Relaxed structures from a DFT study of the gas-phase ligand exchange Pt(CH3)2(cod) + Si2H6 → PtH(CH3)(cod) + CH3SiH2SiH3; cod: 1,5-cyclooctadiene

They can include metastable forms and fragments. Learned potentials proposed many of the starting structures.

An intermediate (10 C, 24 H, 1 Pt and 2 Si atoms, singlet), relaxed in ωB97X-D3(BJ):
37
pbc="F F F"
Pt -0.151 0.239 -0.587
C 1.014 2.026 -0.934
H 1.928 2.116 -0.326
H 0.39 2.914 -0.742
H 1.324 2.089 -1.989
C -1.518 1.07 -1.912
H -1.86 0.366 -2.684
H -2.402 1.377 -1.33
H -1.1 1.955 -2.41
C -1.598 0.305 1.376
H -2.577 0.258 0.891
C -0.915 1.49 1.318
H -1.398 2.33 0.81
C 0.334 1.822 2.105
H 0.049 2.115 3.132
H 0.782 2.715 1.648
C 1.394 0.703 2.163
H 1.224 0.059 3.038
H 2.377 1.169 2.329
C 1.495 -0.184 0.926
H 2.405 -0.079 0.33
C 0.769 -1.352 0.748
H 1.171 -2.09 0.046
C -0.282 -1.896 1.694
H 0.223 -2.45 2.507
H -0.874 -2.634 1.134
C -1.231 -0.843 2.299
H -0.799 -0.425 3.22
H -2.158 -1.349 2.607
Si -0.058 -2.599 -3.021
H 0.546 -3.284 -4.201
H -1.512 -2.418 -3.291
H 0.073 -3.52 -1.855
Si 0.893 -0.552 -2.476
H -1.111 -1.055 -0.73
H 0.805 0.37 -3.641
H 2.348 -0.756 -2.192
